Relaxed surfaces of InSiSnAs (R3m)

Miller indices refer to the conventional cell with roughly a = 4.3 Å, c = 21.0 Å. A slab's termination, or an adsorbate's site, needn't be the most stable one. Unless it was free, the lattice is the bulk crystal's, which may come from another functional.

A (01-12) slab (4 As, 4 In, 4 Si and 4 Sn atoms), relaxed in r2SCAN+rVV10 with the first 8 atoms held:
16
Lattice="4.2687 0 0 0 7.4229 0 0 0 25.6878" pbc="T T F"
Sn 2.134 1.2 10.657
In 0 4.975 10.68
Si 0 0.007 11.544
As 2.134 3.679 11.53
Sn 0 7.395 14.144
In 2.134 3.748 14.167
As 0 2.452 15.017
Si 2.134 6.203 15.031
Sn 0 2.297 6.793
In 2.134 6.249 7.754
As 0 4.747 7.989
Si 2.134 1.373 8.056
In 0 2.39 17.688
Sn 2.134 6.457 17.691
Si 0 5.018 17.94
As 2.134 1.359 18.854

A (11-20) slab (7 As, 7 In, 7 Si and 7 Sn atoms), relaxed in r2SCAN+rVV10:
28
Lattice="7.3936 0 0 2.4645 7.0018 0 0 0 27.146" pbc="T T F"
Si 7.55 2.751 6.843
As 5.027 6.037 6.906
In 0.31 0.235 7.593
Sn 5.242 3.574 7.676
Sn 8.495 3.409 9.235
In 6.085 6.927 9.2
Si 3.562 2.531 9.323
As 8.562 6.037 9.296
Si 7.324 2.584 11.421
As 4.864 6.022 11.4
In 9.787 6.979 11.45
Sn 4.848 3.389 11.455
Si 3.59 2.55 13.573
Sn 8.531 3.412 13.573
As 8.546 6.039 13.573
In 6.066 6.947 13.573
Si 7.324 2.584 15.725
Sn 4.848 3.389 15.691
As 4.864 6.022 15.746
In 9.787 6.979 15.696
Si 3.562 2.531 17.823
Sn 8.495 3.409 17.911
As 8.562 6.037 17.85
In 6.085 6.927 17.946
Sn 5.242 3.574 19.47
In 0.31 0.235 19.553
As 5.027 6.037 20.24
Si 7.55 2.751 20.303

A (01-12) slab (8 As, 8 In, 8 Si and 8 Sn atoms), relaxed in r2SCAN+rVV10 with the first 12 atoms held:
32
Lattice="4.2687 0 0 0 14.8458 0 0 0 28.3022" pbc="T T F"
In 2.134 3.748 13.294
Sn 0 7.395 13.272
In 2.134 11.171 13.294
Sn 0 14.818 13.272
As 0 2.452 14.144
As 0 9.875 14.144
Si 2.134 6.203 14.158
Si 2.134 13.626 14.158
In 0 2.52 16.781
Sn 2.134 6.168 16.759
In 0 9.943 16.781
Sn 2.134 13.591 16.759
As 0 13.205 7.134
Si 2.134 14.305 7.695
Sn 2.134 8.572 9.367
Sn 2.134 1.003 9.835
In 0 12.359 9.813
In 0 5.12 10.283
As 2.134 3.596 10.519
As 2.134 10.995 10.596
Si 0 7.654 10.67
Si 0 14.767 10.762
As 2.134 1.274 17.688
Si 0 4.971 17.697
As 2.134 8.665 17.693
Si 0 12.4 17.669
Si 2.134 2.461 19.847
In 2.134 10.154 19.845
Sn 0 4.038 20.207
Sn 0 11.925 20.252
In 2.134 0.238 21.136
As 0 13.762 22.049

A (01-18) slab (7 As, 7 In, 7 Si and 7 Sn atoms), relaxed in r2SCAN+rVV10 with the first 12 atoms held:
28
Lattice="4.2687 0 0 0 12.0916 0 0 0 27.2391" pbc="T T F"
Sn 0 0.019 11.451
As 2.134 4.555 11.454
In 0 6.104 11.506
Si 2.134 10.625 11.488
As 0 1.541 13.594
In 2.134 3.09 13.647
Si 0 7.611 13.628
Sn 2.134 9.097 13.592
Sn 0 6.083 15.733
As 2.134 10.619 15.735
In 0 0.076 15.788
Si 2.134 4.597 15.769
As 2.134 10.379 6.86
Si 2.134 4.349 6.976
In 0 11.709 7.586
Sn 0 5.606 7.759
Si 0 1.537 9.337
Sn 2.134 3.02 9.281
As 0 7.656 9.329
In 2.134 9.238 9.257
Si 0 1.618 17.909
Sn 2.134 3.094 17.906
As 0 7.646 17.865
In 2.134 9.225 18.022
In 0 5.67 19.557
Sn 0 11.74 19.559
As 2.134 4.349 20.272
Si 2.134 10.471 20.349

A (10-14) slab (10 As, 10 In, 10 Si and 10 Sn atoms), relaxed in r2SCAN+rVV10 with the first 16 atoms held:
40
Lattice="8.5374 0 0 0 8.5628 0 0 0 27.9686" pbc="T T F"
In 2.134 2.134 11.691
In 6.403 2.134 11.691
Sn 2.134 6.36 11.73
Sn 6.403 6.36 11.73
As 0 2.075 13.24
As 4.269 2.075 13.24
Si 0 6.39 13.216
Si 4.269 6.39 13.216
In 0 4.262 14.714
In 4.269 4.262 14.714
Sn 0 8.488 14.753
Sn 4.269 8.488 14.753
Si 2.134 8.518 16.239
Si 6.403 8.518 16.239
As 2.134 4.203 16.263
As 6.403 4.203 16.263
As 5.16 6.329 7.02
As 7.642 6.326 7.021
Si 0.996 2.12 7.757
Si 3.266 2.124 7.767
In 4.318 8.377 8.568
In 8.487 8.371 8.564
Sn 4.304 4.386 8.676
Sn 8.5 4.379 8.677
Si 6.401 4.214 10.21
Si 2.132 4.322 10.178
As 2.133 8.44 10.172
As 6.404 8.548 10.219
In 2.117 6.343 17.747
In 6.416 6.41 17.731
Sn 6.434 2.038 17.761
Sn 2.115 2.097 17.802
Si 4.313 2.142 19.258
Si 8.491 2.254 19.323
As 4.305 6.2 19.314
As 8.496 6.178 19.332
In 0.654 8.513 20.246
In 3.525 8.489 20.341
Sn 5.078 4.131 20.757
Sn 8.17 4.193 21.134

A (10-14) slab (10 As, 10 In, 10 Si and 10 Sn atoms), relaxed in r2SCAN+rVV10 with the first 16 atoms held:
40
Lattice="8.5374 0 0 0 8.5628 0 0 0 27.9686" pbc="T T F"
In 2.134 2.134 11.691
In 6.403 2.134 11.691
Sn 2.134 6.36 11.73
Sn 6.403 6.36 11.73
As 0 2.075 13.24
As 4.269 2.075 13.24
Si 0 6.39 13.216
Si 4.269 6.39 13.216
In 0 4.262 14.714
In 4.269 4.262 14.714
Sn 0 8.488 14.753
Sn 4.269 8.488 14.753
Si 2.134 8.518 16.239
Si 6.403 8.518 16.239
As 2.134 4.203 16.263
As 6.403 4.203 16.263
As 5.158 6.341 7.027
As 7.643 6.34 7.027
Si 0.994 2.131 7.761
Si 3.272 2.133 7.764
In 4.317 8.388 8.568
In 8.487 8.386 8.566
Sn 4.306 4.39 8.674
Sn 8.497 4.388 8.674
Si 6.402 4.213 10.206
Si 2.132 4.321 10.172
As 2.133 8.436 10.172
As 6.403 8.551 10.218
In 2.124 6.343 17.749
In 6.415 6.409 17.736
Sn 6.43 2.04 17.764
Sn 2.122 2.098 17.803
Si 4.315 2.173 19.265
Si 8.495 2.253 19.316
As 4.306 6.186 19.316
As 8.501 6.176 19.33
In 0.67 8.513 20.244
In 3.544 8.494 20.3
Sn 5.005 4.139 20.851
Sn 8.137 4.188 21.116

A (10-11) slab (4 As, 4 In, 4 Si and 4 Sn atoms), relaxed in r2SCAN+rVV10 with the first 6 atoms held:
16
Lattice="4.2687 0 0 -2.1343 7.1094 0 0 0 28.4522" pbc="T T F"
As 2.134 7.045 12.187
Sn 2.134 4.457 12.643
Si 0 3.852 14.001
In 0 1.289 14.452
As 2.134 0.576 15.828
Sn 0 5.097 16.284
In 0.008 0.921 8.007
As 0.008 6.465 8.321
Sn -0.021 3.744 8.946
Si 2.112 3.224 10.378
In 2.133 0.626 10.788
Si 2.107 4.441 17.634
In 2.455 1.856 18.142
As 0.323 1.646 19.788
Si 0.898 4.059 19.814
Sn -1.308 5.687 19.954

A (11-26) slab (7 As, 7 In, 7 Si and 7 Sn atoms), relaxed in r2SCAN+rVV10 with the first 12 atoms held:
28
Lattice="7.3936 0 0 2.4645 8.2004 0 0 0 25.7636" pbc="T T F"
As 4.929 0.738 10.815
Si 6.161 4.874 10.837
In 2.465 1.541 11.304
Sn 3.697 5.583 11.269
As 3.697 7.827 12.637
Si 2.465 3.763 12.659
In 6.161 0.43 13.127
Sn 7.394 4.472 13.091
Si 6.161 2.652 14.481
As 7.394 6.716 14.459
Sn 3.697 3.361 14.914
In 4.929 7.519 14.949
As 4.756 2.107 7.031
Si 6.548 7.975 7.039
In 2.856 3.545 8.044
Sn 4.227 7.783 8.129
Si 2.49 5.988 8.946
As 1.058 1.909 9.028
Sn 7.33 6.768 9.346
In 5.929 2.684 9.385
Si 2.421 1.541 16.304
As 3.813 5.56 16.332
Sn 7.372 2.449 16.785
In 8.75 6.301 16.803
Si 5.759 0.539 17.572
In 5.686 6.156 18.138
As 7.671 4.478 18.436
Sn 3.458 0.826 18.673

A (01-15) slab (6 As, 6 In, 6 Si and 6 Sn atoms), relaxed in r2SCAN+rVV10 with the first 10 atoms held:
24
Lattice="4.2687 0 0 2.1343 9.3267 0 0 0 29.9357" pbc="T T F"
Si 4.269 8.844 11.665
In 2.134 4.448 12.721
As 4.269 2.928 13.025
Sn 4.269 7.839 14.064
Si 2.134 6.402 14.44
In 4.269 2.006 15.496
As 2.134 0.486 15.8
Sn 2.134 5.397 16.839
Si 4.269 3.96 17.215
In 4.269 8.89 18.271
As 4.269 7.491 7.25
In 2.135 8.944 7.661
Sn 2.134 3.36 8.599
Si 4.269 1.932 8.868
In 4.269 6.933 9.851
As 2.134 5.392 10.245
Sn 4.269 0.96 11.329
As 2.134 7.342 18.616
Sn 4.268 3.116 19.693
Si 2.133 1.629 19.875
In 2.134 6.257 21.103
As 4.268 4.779 21.676
Sn 2.133 0.083 21.927
Si 2.133 8.318 22.809

A (02-21) slab (14 As, 14 In, 14 Si and 14 Sn atoms), relaxed in r2SCAN+rVV10 with the first 24 atoms held:
56
Lattice="8.5374 0 0 -2.1343 14.0577 0 0 0 26.5328" pbc="T T F"
In 0 13.741 10.853
In 4.269 13.741 10.853
Si 2.134 2.276 11.081
Si 6.403 2.276 11.081
Sn 2.134 10.078 11.767
Sn 6.403 10.078 11.767
As 2.134 12.696 11.998
As 6.403 12.696 11.998
In 0 6.55 12.694
In 4.269 6.55 12.694
Si 0 9.143 12.922
Si 4.269 9.143 12.922
Sn 2.134 2.887 13.609
Sn 6.403 2.887 13.609
As 2.134 5.506 13.839
As 6.403 5.506 13.839
In 2.134 13.417 14.535
In 6.403 13.417 14.535
Si 0 1.952 14.763
Si 4.269 1.952 14.763
Sn 0 9.754 15.45
Sn 4.269 9.754 15.45
As 0 12.372 15.68
As 4.269 12.372 15.68
Si 5.059 2.802 7.3
In 8.448 0.131 7.712
In 4.458 0.312 7.675
Si 7.377 2.471 7.684
Sn 4.257 10.106 7.704
Sn 0.004 10.343 7.672
As 0.066 13.062 8.243
As 4.252 12.714 8.356
Si 2.1 9.7 9.182
Si 6.427 9.713 9.172
In 2.121 7.166 9.471
In 6.394 7.175 9.455
Sn 4.311 3.137 9.825
Sn -0.024 3.182 9.9
As -0.013 5.805 10.114
As 4.26 5.795 10.105
In 2.131 6.021 16.48
In 6.436 6.039 16.469
Si 2.162 8.686 16.532
Si 6.377 8.698 16.539
Sn 0.033 2.762 17.283
Sn 4.315 2.79 17.272
As 0.006 5.298 17.85
As 4.295 5.328 17.827
Si 6.44 1.503 17.963
Si 2.189 1.691 18.214
In 4.278 12.947 18.268
In 0.016 13.157 18.263
Sn -1.437 10.022 18.6
Sn 1.455 10.014 18.597
As 2.131 12.209 19.649
As 6.433 12.221 19.648

A (02-21) slab (14 As, 14 In, 14 Si and 14 Sn atoms), relaxed in r2SCAN+rVV10 with the first 24 atoms held:
56
Lattice="8.5374 0 0 -2.1343 14.0577 0 0 0 26.5328" pbc="T T F"
In 0 13.741 10.853
In 4.269 13.741 10.853
Si 2.134 2.276 11.081
Si 6.403 2.276 11.081
Sn 2.134 10.078 11.767
Sn 6.403 10.078 11.767
As 2.134 12.696 11.998
As 6.403 12.696 11.998
In 0 6.55 12.694
In 4.269 6.55 12.694
Si 0 9.143 12.922
Si 4.269 9.143 12.922
Sn 2.134 2.887 13.609
Sn 6.403 2.887 13.609
As 2.134 5.506 13.839
As 6.403 5.506 13.839
In 2.134 13.417 14.535
In 6.403 13.417 14.535
Si 0 1.952 14.763
Si 4.269 1.952 14.763
Sn 0 9.754 15.45
Sn 4.269 9.754 15.45
As 0 12.372 15.68
As 4.269 12.372 15.68
Si 5.042 2.777 7.297
In 4.469 0.274 7.646
In 8.457 0.073 7.666
Sn 4.254 10.086 7.686
Sn 0.009 10.323 7.655
Si 7.286 2.366 7.826
As 0.077 13.047 8.237
As 4.259 12.69 8.344
Si 2.105 9.704 9.183
Si 6.426 9.725 9.17
In 6.385 7.19 9.437
In 2.126 7.173 9.457
Sn 4.313 3.155 9.83
Sn -0.019 3.221 9.933
As -0.018 5.831 10.097
As 4.261 5.805 10.094
In 2.124 6.034 16.499
In 6.425 6.024 16.485
Si 2.157 8.702 16.541
Si 6.381 8.699 16.544
Sn 0.116 2.717 17.305
Sn 4.194 2.736 17.295
Si 6.422 1.514 17.822
As 0 5.269 17.839
As 4.282 5.292 17.818
In 4.273 12.969 18.27
In 0.007 13.228 18.262
Si 2.164 1.761 18.61
Sn -1.442 10.061 18.594
Sn 1.447 10.059 18.597
As 6.425 12.248 19.649
As 2.123 12.244 19.651

A (1 0 -1 10) slab (14 As, 14 In, 14 Si and 14 Sn atoms), relaxed in r2SCAN+rVV10 with the first 24 atoms held:
56
Lattice="8.5374 0 0 0 14.1729 0 0 0 25.7931" pbc="T T F"
Si 0 7.718 10.823
Si 4.269 7.718 10.823
As 2.134 0.611 10.859
As 6.403 0.611 10.859
In 2.134 3.218 11.259
In 6.403 3.218 11.259
Sn 0 10.271 11.318
Sn 4.269 10.271 11.318
Si 2.134 10.932 12.649
Si 6.403 10.932 12.649
As 0 3.825 12.685
As 4.269 3.825 12.685
In 0 6.432 13.085
In 4.269 6.432 13.085
Sn 2.134 13.485 13.144
Sn 6.403 13.485 13.144
As 2.134 7.039 14.512
As 6.403 7.039 14.512
Si 0 14.146 14.475
Si 4.269 14.146 14.475
In 2.134 9.646 14.912
In 6.403 9.646 14.912
Sn 0 2.526 14.971
Sn 4.269 2.526 14.971
As 1.249 8.107 7.068
As 7.302 8.125 7.055
Si 7.639 1.405 7.186
Sn 4.357 4.222 7.191
Si 5.429 1.918 7.776
Sn 8.479 3.649 8.055
In 2.022 10.359 8.11
In 6.558 10.39 8.097
Si 2.276 4.405 8.909
As 4.282 11.499 8.886
Si 6.296 4.586 9.011
As 0.029 11.734 9.07
In 4.284 0.095 9.326
In 8.519 0.238 9.361
Sn 2.068 6.992 9.453
Sn 6.45 7.136 9.472
Si 6.408 3.336 16.237
Si 2.139 3.429 16.253
As 0 10.225 16.386
As 4.277 10.195 16.368
In 4.231 12.81 16.763
In 8.499 12.859 16.805
Sn 6.27 5.87 16.942
Sn 2.153 6.017 17.002
In 2.136 1.36 17.73
In 6.376 1.307 17.756
Sn 7.523 8.528 18.174
Si 8.487 6.164 18.425
As 2.112 13.158 18.444
Si 4.273 6.421 18.47
As 6.352 13.112 18.461
Sn 4.688 9.084 18.838
